Relaxed structures: Pm-3m NdCd(100) on Pbcn Rh2O3(100)

2 cells of NdCd(100) on 1 of Rh2O3(100), with [01-1] along [010]; the film is strained by −0.5% and −4.2% in the plane and +4.8% along its normal. The learned potential PET-MAD placed the film on the substrate, for up to three pairs of terminations. DFT then relaxed up to 6 Å on each side of the interface, with the rest of the substrate held and the rest of the film rigid, and the same atoms of each slab alone.

The interface (8 Cd, 8 Nd, 42 O and 28 Rh atoms), relaxed in r2SCAN+rVV10:
86
Lattice="5.1769 0 0 0 5.3801 0 0 0 53.76" pbc="T T F"
O 0.542 2.039 6.759
O 4.633 4.729 6.755
Rh 1.216 0.198 7.092
Rh 3.956 2.888 7.091
O 2.855 1.347 7.758
O 2.316 4.039 7.76
Rh 1.309 2.517 8.579
Rh 3.863 5.207 8.577
O 0.551 0.578 8.934
O 4.617 3.267 8.934
O 3.131 0.615 10.359
O 2.042 3.305 10.36
Rh 3.873 2.517 10.689
Rh 1.302 5.207 10.689
O 0.26 1.342 11.459
O 4.917 4.032 11.461
Rh 3.881 0.164 12.233
Rh 1.295 2.854 12.233
O 3.137 2.079 12.556
O 2.039 4.769 12.556
O 0.549 2.079 13.985
O 4.628 4.769 13.985
Rh 1.293 0.164 14.308
Rh 3.884 2.854 14.308
O 2.85 1.345 15.082
O 2.327 4.035 15.082
Rh 1.293 2.526 15.855
Rh 3.884 5.216 15.855
O 0.549 0.611 16.178
O 4.628 3.301 16.178
O 3.137 0.611 17.607
O 2.039 3.301 17.607
Rh 3.881 2.526 17.93
Rh 1.295 5.216 17.93
O 0.262 1.345 18.703
O 4.915 4.035 18.703
Rh 3.881 0.164 19.477
Rh 1.295 2.854 19.477
O 3.137 2.079 19.8
O 2.039 4.769 19.8
O 0.549 2.079 21.229
O 4.628 4.769 21.229
Rh 1.293 0.164 21.552
Rh 3.884 2.854 21.552
O 2.85 1.345 22.325
O 2.327 4.035 22.325
Rh 1.293 2.526 23.099
Rh 3.884 5.216 23.099
O 0.549 0.611 23.422
O 4.628 3.301 23.422
O 3.137 0.611 24.85
O 2.039 3.301 24.85
Rh 3.881 2.526 25.174
Rh 1.295 5.216 25.174
O 0.262 1.352 25.933
O 4.915 4.041 25.934
Rh 3.89 0.169 26.722
Rh 1.288 2.859 26.722
O 3.138 2.072 27.089
O 2.039 4.762 27.09
O 0.532 2.151 28.419
O 4.647 4.842 28.418
Rh 1.271 0.264 28.792
Rh 3.909 2.954 28.792
O 2.822 1.386 29.706
O 2.359 4.077 29.707
Rh 1.367 2.543 30.57
Rh 3.816 5.233 30.57
O 0.157 1.028 31.322
O 5.027 3.719 31.323
Nd 3.754 2.252 32.372
Nd 1.43 4.943 32.373
Cd 1.223 2.254 34.668
Cd 3.965 4.947 34.667
Nd 3.863 2.255 36.56
Nd 1.326 4.945 36.56
Cd 1.3 2.256 38.484
Cd 3.888 4.946 38.484
Nd 3.888 2.256 40.487
Nd 1.3 4.946 40.487
Cd 1.303 2.26 42.589
Cd 3.892 4.95 42.589
Nd 3.89 2.248 44.685
Nd 1.301 4.938 44.685
Cd 1.303 2.25 46.675
Cd 3.891 4.94 46.675

The strained slab of Pm-3m NdCd(100) alone (8 Cd and 8 Nd atoms), relaxed in r2SCAN+rVV10:
16
Lattice="5.1769 0 0 0 5.3801 0 0 0 28" pbc="T T F"
Nd 3.9 2.29 7.217
Nd 1.311 4.979 7.217
Cd 1.311 2.29 9.073
Cd 3.9 4.982 9.073
Nd 3.9 2.292 11.074
Nd 1.311 4.981 11.074
Cd 1.311 2.292 13.006
Cd 3.899 4.982 13.006
Nd 3.899 2.292 15.009
Nd 1.311 4.982 15.009
Cd 1.314 2.296 17.111
Cd 3.903 4.986 17.111
Nd 3.901 2.284 19.207
Nd 1.312 4.974 19.207
Cd 1.314 2.286 21.196
Cd 3.902 4.976 21.196
